Relaxed structures from a DFT study of interstitial H next to interstitial H in Si3N4 (P63/m)

They can include metastable forms and reference structures, such as a clean host or a free molecule. Learned potentials proposed many of the starting structures, and made any amorphous part.

A periodic cell (H2N96Si72, charge -2), relaxed in DD-r2SCAN (24.8% exact exchange):
170
Lattice="0 -13.1054 0 11.3496 -6.5527 0 -3.7832 6.5527 11.5686" pbc="T T T"
N 7.501 -8.717 0.543
N 8.577 -15.263 0.722
Si 5.361 -14.62 0.726
Si 9.983 -14.257 0.717
N 5.124 -12.922 0.718
N 8.95 -11.257 0.696
N 1.341 -11.166 0.711
Si -0.22 -10.436 0.704
N 0.005 -8.737 0.706
N 4.746 -8.71 0.718
Si 1.584 -8.072 0.708
Si 6.156 -7.714 0.7
N 1.424 -6.358 0.713
N 9.041 -6.26 0.681
N 5.161 -4.582 0.72
Si 3.578 -3.901 0.726
N 1.054 -2.214 0.714
N 3.786 -2.198 0.729
Si 2.41 -1.166 0.721
Si 7.425 -10.416 0.874
Si 9.066 -7.995 0.876
N 10.33 -17.445 2.163
Si 7.772 -15.762 2.172
N 6.199 -15.056 2.174
N 2.363 -13.328 2.17
N 9.982 -13.336 2.17
Si 5.07 -11.986 2.169
Si 2.152 -11.614 2.166
Si 9.778 -11.613 2.169
N 6.412 -10.984 2.167
N 3.714 -10.933 2.167
H 8.221 -9.923 2.167
Si 3.968 -9.231 2.164
N 10.093 -8.563 2.166
N 2.391 -8.523 2.165
H 8.262 -7.551 2.165
N 6.115 -6.767 2.165
Si 1.394 -5.432 2.171
Si 8.95 -5.385 2.165
Si 5.983 -5.051 2.169
N 0.031 -4.413 2.169
N 2.787 -4.412 2.173
N 7.558 -4.361 2.169
Si 0.264 -2.714 2.168
Si 7.426 -10.416 3.46
Si 9.067 -7.995 3.455
N 8.575 -15.263 3.622
Si 5.36 -14.62 3.622
Si 9.982 -14.258 3.622
N 5.123 -12.923 3.619
N 8.951 -11.256 3.642
N 1.342 -11.165 3.621
Si -0.219 -10.436 3.621
N 0.005 -8.737 3.628
N 4.747 -8.709 3.61
Si 1.584 -8.071 3.621
Si 6.157 -7.713 3.629
N 1.424 -6.357 3.628
N 9.041 -6.26 3.648
N 5.16 -4.581 3.617
Si 3.577 -3.901 3.623
N 1.054 -2.215 3.622
N 3.786 -2.198 3.614
Si 2.41 -1.166 3.619
N 7.501 -8.717 3.788
Si 5.19 -11.944 5.041
N 6.582 -10.956 5.007
Si 0.164 -2.647 5.038
N -1.392 -1.93 4.999
Si 2.201 -11.602 5.057
N 3.784 -10.93 5.058
Si 3.986 -9.225 5.06
N 2.405 -8.527 5.072
N -1.368 -6.785 5.084
N 6.12 -6.739 5.068
Si 1.374 -5.396 5.068
Si 8.958 -5.372 5.08
Si -1.578 -5.07 5.072
Si 5.981 -5.03 5.068
N -0.002 -4.371 5.069
N 2.781 -4.398 5.074
N 7.564 -4.354 5.078
Si 7.771 -2.651 5.072
N 6.195 -1.951 5.071
N 2.366 -0.212 5.058
N -1.014 2.216 5.085
Si 7.357 -10.446 6.45
N 8.575 -15.265 6.522
N 5.183 -12.895 6.497
N 8.939 -11.155 6.509
N 1.372 -11.147 6.506
Si -0.198 -10.434 6.521
N 0.011 -8.734 6.54
N 4.793 -8.719 6.503
N 7.566 -8.734 6.528
Si 1.588 -8.057 6.517
Si 9.15 -8.061 6.453
Si -1.369 -7.712 6.525
Si 6.196 -7.703 6.497
N 1.41 -6.343 6.517
N 8.968 -6.336 6.51
N 5.153 -4.571 6.515
Si 3.571 -3.886 6.526
N 0.999 -2.168 6.493
N 3.774 -2.178 6.501
Si 5.359 -1.503 6.521
Si 2.392 -1.154 6.503
Si 5.167 -11.952 7.937
N 3.785 -10.919 7.946
N 6.559 -10.936 7.923
N 6.161 -6.754 7.944
Si 0.203 -2.66 7.939
N -1.368 -1.952 7.925
N 2.367 -0.205 7.948
Si 3.994 -9.213 7.95
N 2.417 -8.508 7.962
N -1.402 -6.762 7.965
Si 1.381 -5.396 7.966
Si -1.583 -5.043 7.95
Si 5.979 -5.036 7.956
N 0 -4.37 7.954
N 2.774 -4.384 7.974
N 7.565 -4.365 7.957
Si 7.761 -2.654 7.968
N 6.189 -1.951 7.971
Si -2.41 1.153 7.954
Si 2.204 1.511 7.951
N -1.011 2.17 7.96
Si 7.367 -10.434 9.364
N -0.005 -8.733 9.411
N 4.797 -8.712 9.393
N 7.577 -8.733 9.37
Si 1.579 -8.054 9.406
Si -1.39 -7.708 9.41
Si 6.203 -7.709 9.382
N 1.402 -6.342 9.407
N -2.413 -4.597 9.395
N 5.153 -4.599 9.398
Si 3.572 -3.892 9.45
N 1.007 -2.169 9.39
N 3.78 -2.18 9.365
Si -2.195 -1.509 9.372
Si 5.363 -1.506 9.445
Si 2.407 -1.153 9.397
N -2.375 0.208 9.397
N 5.184 0.219 9.386
N 1.374 1.981 9.391
Si -0.208 2.665 9.404
N -2.787 4.388 9.413
Si 5.178 -11.924 10.816
N 3.782 -10.907 10.827
N 6.553 -10.89 10.807
Si 3.993 -9.205 10.842
N 2.415 -8.504 10.848
N 6.198 -6.783 10.825
Si 5.987 -5.07 10.834
Si -1.583 -5.049 10.844
N -0.001 -4.378 10.844
N 7.564 -4.37 10.838
Si 0.201 -2.672 10.835
N -1.379 -1.974 10.824
N 2.335 -0.188 10.829
Si -2.411 1.155 10.844
Si 2.201 1.521 10.839
N -1.002 2.153 10.846
N -1.415 -6.765 10.851
Si 1.406 -5.39 10.864
N 2.798 -4.402 10.894
Si 7.728 -2.646 10.867
N 6.172 -1.929 10.899

A periodic cell (H2N96Si72, charge +2), relaxed in r2SCAN:
170
Lattice="0 -13.173 0 11.4081 -6.5865 0 -3.8027 6.5865 11.6245" pbc="T T T"
N 8.622 -15.345 0.727
Si 5.393 -14.697 0.726
Si 10.027 -14.334 0.723
N 5.217 -12.966 0.726
N 1.372 -11.206 0.727
N 8.991 -11.218 0.723
Si 7.398 -10.613 0.705
Si -0.207 -10.495 0.723
N -0.001 -8.782 0.715
N 4.802 -8.765 0.723
Si 1.585 -8.104 0.723
Si 9.293 -8.045 0.705
Si 6.122 -7.688 0.705
N 1.412 -6.382 0.726
N 9.021 -6.364 0.722
N 5.175 -4.623 0.726
Si 3.588 -3.91 0.726
N 1.014 -2.171 0.726
N 3.802 -2.196 0.729
Si 2.425 -1.153 0.726
N 7.605 -8.782 0.875
H 7.605 -8.782 1.902
N 10.394 -17.577 2.178
Si 7.816 -15.834 2.18
N 6.227 -15.146 2.18
N 2.397 -13.38 2.18
N 10.002 -13.387 2.178
Si 5.156 -12.032 2.179
Si 2.198 -11.659 2.18
Si 9.838 -11.675 2.176
N 3.795 -10.979 2.179
N 6.586 -10.999 2.176
Si 3.983 -9.27 2.176
N 2.418 -8.556 2.178
N 10.034 -8.557 2.176
N 6.195 -6.791 2.176
Si 1.391 -5.439 2.18
Si 8.993 -5.402 2.176
Si 6.015 -5.036 2.179
N 0.004 -4.396 2.179
N 2.782 -4.407 2.18
N 7.606 -4.385 2.179
Si 0.236 -2.691 2.179
N 8.622 -15.345 3.634
Si 5.393 -14.698 3.633
Si 10.028 -14.333 3.635
N 5.215 -12.968 3.632
N 1.372 -11.206 3.634
N 8.993 -11.216 3.629
Si 7.397 -10.622 3.639
Si -0.208 -10.495 3.635
N -0.001 -8.782 3.631
N 4.802 -8.767 3.629
Si 1.586 -8.105 3.635
Si 9.302 -8.043 3.639
Si 6.116 -7.682 3.639
N 1.412 -6.382 3.633
N 9.018 -6.363 3.629
N 5.174 -4.62 3.632
Si 3.587 -3.909 3.633
N 1.016 -2.172 3.632
N 3.802 -2.196 3.637
Si 2.426 -1.152 3.633
N 7.605 -8.782 3.752
H 7.605 -8.782 4.857
Si 5.162 -12.032 5.09
Si 2.202 -11.658 5.087
N 3.798 -10.981 5.084
N 6.586 -11.016 5.091
Si 3.992 -9.269 5.096
N 2.422 -8.556 5.087
N -1.408 -6.796 5.087
N 6.18 -6.783 5.091
Si 1.389 -5.437 5.087
Si 8.989 -5.41 5.096
Si -1.575 -5.081 5.096
Si 6.011 -5.042 5.09
N 0.004 -4.393 5.084
N 2.782 -4.406 5.087
N 7.604 -4.386 5.084
Si 0.232 -2.685 5.09
Si 7.815 -2.665 5.087
N -1.36 -1.961 5.091
N 6.226 -1.973 5.087
N 2.398 -0.207 5.087
N -1.017 2.179 5.087
N 7.605 -8.782 6.432
N 8.62 -15.345 6.54
N 5.21 -12.971 6.541
N 1.373 -11.207 6.54
N 8.987 -11.202 6.539
Si -0.209 -10.496 6.543
N -0.001 -8.782 6.54
N 4.818 -8.769 6.539
Si 1.588 -8.105 6.543
Si -1.381 -7.745 6.543
N 1.413 -6.38 6.54
N 9.01 -6.375 6.539
N 5.174 -4.614 6.541
Si 3.588 -3.91 6.54
N 1.021 -2.175 6.541
Si 5.393 -1.523 6.54
Si 2.424 -1.154 6.54
Si 7.399 -10.534 6.552
Si 9.225 -8.084 6.552
Si 6.19 -7.728 6.552
N 3.802 -2.196 6.557
Si 5.177 -12.018 7.989
N 3.801 -10.979 7.992
N 6.584 -10.994 7.992
Si 4.004 -9.263 7.998
N 2.426 -8.558 7.993
N -1.408 -6.793 7.993
N 6.2 -6.792 7.992
Si 1.382 -5.433 7.991
Si -1.586 -5.073 7.998
Si 6.016 -5.062 7.99
N 0.001 -4.392 7.992
N 2.782 -4.404 7.995
N 7.604 -4.389 7.992
Si 0.213 -2.68 7.99
Si 7.815 -2.672 7.991
N -1.377 -1.974 7.992
N 6.224 -1.975 7.995
N 2.4 -0.208 7.995
Si -2.42 1.163 7.998
Si 2.208 1.519 7.991
N -1.02 2.177 7.993
Si 7.4 -10.499 9.444
N -0.001 -8.782 9.446
N 4.82 -8.763 9.444
N 7.605 -8.782 9.406
Si 1.589 -8.109 9.445
Si -1.379 -7.742 9.445
Si 6.22 -7.747 9.444
N 1.41 -6.382 9.444
N -2.428 -4.617 9.444
N 5.179 -4.619 9.445
Si 3.597 -3.916 9.438
N 1.015 -2.176 9.445
Si -2.215 -1.515 9.444
Si 5.394 -1.512 9.438
Si 2.414 -1.158 9.438
N -2.394 0.206 9.444
N 5.212 0.208 9.445
N 1.372 1.969 9.444
Si -0.213 2.677 9.445
N -2.785 4.413 9.444
N 3.802 -2.196 9.521
Si 5.186 -11.998 10.883
N 3.803 -10.972 10.899
N 6.589 -10.991 10.894
Si 4.011 -9.252 10.899
N 2.425 -8.558 10.899
N -1.407 -6.793 10.899
N 6.2 -6.798 10.894
Si 1.362 -5.441 10.892
Si -1.6 -5.073 10.899
Si 6.029 -5.08 10.883
N -0.006 -4.393 10.899
N 2.777 -4.41 10.892
N 7.609 -4.395 10.899
Si 0.191 -2.682 10.883
Si 7.832 -2.686 10.892
N -1.383 -1.971 10.894
N 6.232 -1.977 10.892
N 2.397 -0.2 10.892
Si -2.414 1.152 10.899
Si 2.211 1.54 10.892
N -1.02 2.178 10.899

A periodic cell (H2N96Si72), relaxed in r2SCAN:
170
Lattice="0 -13.173 0 11.4081 -6.5865 0 -3.8027 6.5865 11.6245" pbc="T T T"
N 8.623 -15.352 0.723
Si 5.398 -14.691 0.722
Si 10.022 -14.325 0.722
N 5.208 -12.966 0.723
N 1.373 -11.201 0.729
N 8.982 -11.201 0.723
Si -0.213 -10.498 0.727
Si 7.394 -10.503 0.722
N -0.004 -8.78 0.724
N 4.821 -8.763 0.729
N 7.604 -8.786 0.724
Si 1.589 -8.105 0.729
Si 9.197 -8.108 0.727
Si 6.224 -7.744 0.729
N 1.408 -6.381 0.729
N 9.012 -6.383 0.729
N 5.177 -4.616 0.729
Si 3.593 -3.911 0.729
N 1.021 -2.175 0.729
N 3.805 -2.194 0.724
Si 2.422 -1.154 0.727
N 10.388 -17.583 2.181
Si 7.815 -15.848 2.178
N 6.231 -15.141 2.177
N 2.394 -13.378 2.181
N 9.996 -13.378 2.177
Si 5.183 -12.018 2.178
Si 2.21 -11.653 2.181
Si 9.816 -11.653 2.178
N 3.802 -10.978 2.181
N 6.587 -11 2.177
Si 4.011 -9.261 2.181
N 2.426 -8.557 2.181
N 10.032 -8.558 2.181
N 6.196 -6.793 2.181
Si 1.381 -5.431 2.181
Si 8.986 -5.432 2.181
Si 6.014 -5.068 2.181
N -0.001 -4.391 2.181
N 2.784 -4.41 2.181
N 7.605 -4.391 2.181
Si 0.21 -2.674 2.181
N 8.623 -15.348 3.631
Si 5.394 -14.692 3.631
Si 10.026 -14.328 3.631
N 5.211 -12.968 3.631
N 1.374 -11.203 3.634
N 8.979 -11.203 3.631
Si -0.211 -10.498 3.633
Si 7.394 -10.499 3.631
N -0.001 -8.782 3.633
N 4.82 -8.762 3.634
N 7.604 -8.782 3.633
Si 1.591 -8.105 3.635
Si 9.196 -8.106 3.633
Si 6.223 -7.742 3.635
N 1.409 -6.381 3.634
N 9.014 -6.381 3.634
N 5.177 -4.617 3.634
Si 3.592 -3.913 3.635
N 1.018 -2.175 3.634
N 3.802 -2.196 3.633
Si 2.421 -1.155 3.633
Si 5.183 -12.019 5.084
Si 2.211 -11.654 5.086
N 3.802 -10.978 5.085
N 6.585 -10.997 5.084
Si 4.013 -9.261 5.088
N 2.428 -8.554 5.089
N -1.409 -6.791 5.084
N 6.193 -6.792 5.089
Si 1.38 -5.432 5.088
Si 8.986 -5.431 5.086
Si -1.593 -5.067 5.084
Si 6.013 -5.067 5.088
N -0.001 -4.391 5.085
N 2.785 -4.413 5.089
N 7.605 -4.391 5.085
Si 0.209 -2.674 5.086
Si 7.816 -2.674 5.084
N -1.377 -1.971 5.087
N 6.23 -1.971 5.084
N 2.394 -0.206 5.087
N -1.019 2.177 5.087
N 8.626 -15.348 6.536
N 5.21 -12.97 6.536
N 1.375 -11.203 6.539
N 8.978 -11.201 6.536
Si -0.209 -10.497 6.539
Si 7.392 -10.498 6.537
N 0.003 -8.78 6.542
N 4.82 -8.765 6.542
N 7.602 -8.78 6.542
Si 1.595 -8.104 6.543
Si 9.194 -8.105 6.539
Si -1.381 -7.74 6.538
Si 6.22 -7.739 6.543
N 1.406 -6.379 6.542
N 9.013 -6.381 6.539
N 5.18 -4.615 6.542
Si 3.591 -3.917 6.543
N 1.018 -2.176 6.539
N 3.802 -2.199 6.542
Si 5.394 -1.521 6.537
Si 2.421 -1.157 6.539
Si 5.185 -12.024 7.991
N 3.799 -10.988 7.988
N 6.588 -11.003 7.989
Si 4.019 -9.277 7.996
N 2.436 -8.551 7.999
N -1.416 -6.791 7.989
N 6.186 -6.787 7.999
Si 1.363 -5.429 7.996
Si -1.598 -5.066 7.991
Si 6.024 -5.053 7.996
N -0.009 -4.383 7.988
N 2.784 -4.422 7.999
N 7.616 -4.388 7.988
Si 0.207 -2.67 7.992
Si 7.819 -2.67 7.991
N -1.376 -1.964 7.992
N 6.234 -1.966 7.989
N 2.388 -0.209 7.992
Si -2.417 1.155 7.991
Si 2.208 1.514 7.992
N -1.014 2.173 7.992
H 3.802 -6.586 9.076
Si 7.39 -10.499 9.445
N -0.005 -8.788 9.445
N 4.862 -8.83 9.445
N 7.612 -8.783 9.445
Si 1.58 -8.105 9.445
Si 6.228 -7.752 9.445
Si -1.381 -7.738 9.445
N 1.329 -6.383 9.445
N -2.432 -4.616 9.445
N 5.215 -4.547 9.445
Si 3.598 -3.903 9.445
N 1.015 -2.176 9.446
N 3.799 -2.189 9.445
Si -2.209 -1.517 9.446
Si 5.396 -1.523 9.445
Si 2.417 -1.154 9.446
N -2.393 0.208 9.446
N 5.213 0.203 9.445
N 1.375 1.968 9.446
Si -0.21 2.67 9.446
N -2.783 4.414 9.445
H 3.802 -6.587 9.808
Si 5.185 -12.023 10.899
N 3.799 -10.988 10.903
N 6.588 -11.003 10.9
Si 4.019 -9.277 10.894
N 2.436 -8.55 10.891
N -1.416 -6.791 10.9
N 6.186 -6.787 10.891
Si 1.363 -5.429 10.894
Si -1.598 -5.066 10.899
Si 6.024 -5.053 10.894
N -0.009 -4.383 10.903
N 2.784 -4.422 10.891
N 7.616 -4.388 10.903
Si 0.207 -2.67 10.901
Si 7.819 -2.67 10.899
N -1.376 -1.964 10.9
N 6.234 -1.966 10.9
N 2.388 -0.209 10.9
Si -2.417 1.155 10.9
Si 2.208 1.514 10.9
N -1.014 2.173 10.9

A periodic cell (H2N96Si72, charge -2), relaxed in r2SCAN:
170
Lattice="0 -13.173 0 11.4081 -6.5865 0 -3.8027 6.5865 11.6245" pbc="T T T"
N 7.538 -8.762 0.544
N 8.621 -15.34 0.725
Si 5.388 -14.695 0.73
Si 10.035 -14.331 0.72
N 5.15 -12.989 0.721
N 8.996 -11.314 0.7
N 1.347 -11.224 0.715
Si -0.221 -10.49 0.708
N 0.005 -8.782 0.71
N 4.771 -8.755 0.722
Si 1.593 -8.114 0.711
Si 6.187 -7.753 0.704
N 1.432 -6.391 0.717
N 9.088 -6.292 0.685
N 5.187 -4.605 0.724
Si 3.597 -3.922 0.729
N 1.059 -2.225 0.717
N 3.806 -2.209 0.733
Si 2.422 -1.172 0.724
Si 7.463 -10.47 0.879
Si 9.113 -8.035 0.881
N 10.383 -17.535 2.174
Si 7.812 -15.842 2.182
N 6.231 -15.133 2.184
N 2.374 -13.396 2.18
N 10.034 -13.405 2.18
Si 5.096 -12.048 2.179
Si 2.162 -11.675 2.177
Si 9.83 -11.673 2.179
N 3.732 -10.989 2.177
N 6.445 -11.043 2.178
H 8.259 -9.974 2.178
Si 3.988 -9.278 2.175
N 2.404 -8.567 2.176
N 10.147 -8.608 2.176
H 8.305 -7.593 2.176
N 6.145 -6.801 2.176
Si 1.403 -5.461 2.181
Si 8.996 -5.411 2.175
Si 6.014 -5.076 2.18
N 0.033 -4.437 2.179
N 2.803 -4.436 2.184
N 7.597 -4.382 2.179
Si 0.266 -2.729 2.179
Si 7.464 -10.47 3.476
Si 9.114 -8.036 3.472
N 8.619 -15.34 3.64
Si 5.387 -14.695 3.64
Si 10.033 -14.331 3.64
N 5.149 -12.99 3.637
N 1.348 -11.224 3.639
Si -0.22 -10.49 3.638
N 0.005 -8.782 3.646
N 4.771 -8.754 3.628
Si 1.592 -8.113 3.638
Si 6.188 -7.752 3.647
N 1.433 -6.39 3.646
N 5.186 -4.604 3.635
Si 3.595 -3.921 3.641
N 1.06 -2.226 3.64
N 3.805 -2.209 3.631
Si 2.422 -1.172 3.637
N 8.997 -11.314 3.659
N 9.088 -6.292 3.666
N 7.538 -8.762 3.809
N 6.617 -11.014 5.031
N -1.399 -1.94 5.024
Si 5.217 -12.006 5.066
Si 2.212 -11.662 5.082
N 3.803 -10.987 5.082
Si 4.007 -9.272 5.085
N 2.418 -8.571 5.097
N -1.375 -6.819 5.108
N 6.151 -6.773 5.092
Si 1.382 -5.424 5.093
Si 9.005 -5.399 5.105
Si -1.586 -5.096 5.097
Si 6.012 -5.056 5.093
N -0.001 -4.393 5.093
N 2.796 -4.422 5.098
N 7.603 -4.377 5.103
Si 0.165 -2.66 5.063
Si 7.811 -2.664 5.096
N 6.228 -1.961 5.096
N 2.377 -0.213 5.083
N -1.02 2.227 5.11
N 5.21 -12.962 6.529
N 1.379 -11.205 6.537
N 8.984 -11.213 6.54
Si 7.395 -10.5 6.481
N 4.818 -8.763 6.535
Si 1.596 -8.098 6.548
Si 9.198 -8.103 6.485
Si 6.229 -7.743 6.528
N 1.418 -6.376 6.548
N 9.015 -6.369 6.542
N 5.179 -4.594 6.547
N 1.005 -2.179 6.525
N 3.794 -2.19 6.532
Si 2.405 -1.16 6.534
N 8.619 -15.342 6.553
Si -0.199 -10.488 6.553
N 0.011 -8.779 6.571
N 7.606 -8.779 6.56
Si -1.376 -7.752 6.557
Si 3.59 -3.906 6.557
Si 5.386 -1.511 6.553
Si 5.193 -12.014 7.976
N 3.805 -10.976 7.984
N 6.593 -10.993 7.962
Si 4.014 -9.26 7.988
N 2.43 -8.551 8
N -1.41 -6.796 8.004
N 6.193 -6.789 7.982
Si 1.388 -5.424 8.004
Si -1.591 -5.069 7.989
Si 6.01 -5.062 7.994
N 0 -4.393 7.993
N 2.788 -4.407 8.012
N 7.604 -4.387 7.996
Si 0.204 -2.673 7.978
Si 7.801 -2.668 8.006
N -1.374 -1.962 7.964
N 6.222 -1.96 8.009
N 2.379 -0.205 7.987
Si -2.423 1.159 7.992
Si 2.215 1.519 7.989
N -1.017 2.18 7.998
Si 7.405 -10.488 9.409
N 4.822 -8.756 9.438
N 7.616 -8.778 9.416
Si 6.235 -7.748 9.427
N -2.426 -4.621 9.44
N 5.179 -4.623 9.444
N 1.012 -2.18 9.436
N 3.799 -2.192 9.41
Si -2.206 -1.517 9.418
Si 2.419 -1.159 9.443
N -2.387 0.209 9.442
N 5.21 0.219 9.432
N 1.381 1.991 9.436
Si -0.209 2.678 9.449
N -0.005 -8.778 9.457
Si 1.587 -8.095 9.451
Si -1.398 -7.747 9.455
N 1.41 -6.375 9.452
Si 3.59 -3.912 9.495
Si 5.391 -1.514 9.49
N -2.801 4.412 9.458
Si 5.205 -11.986 10.869
N 3.802 -10.963 10.88
N 6.587 -10.946 10.86
Si 4.013 -9.252 10.894
N 2.428 -8.547 10.9
N -1.423 -6.799 10.903
N 6.23 -6.817 10.877
Si 1.414 -5.418 10.917
Si -1.592 -5.075 10.896
Si 6.018 -5.096 10.886
N -0.001 -4.401 10.897
N 2.813 -4.426 10.947
N 7.604 -4.392 10.891
Si 0.202 -2.686 10.888
Si 7.768 -2.659 10.92
N -1.385 -1.984 10.876
N 2.346 -0.189 10.882
Si -2.423 1.16 10.896
Si 2.212 1.529 10.891
N -1.007 2.163 10.898
N 6.204 -1.939 10.952
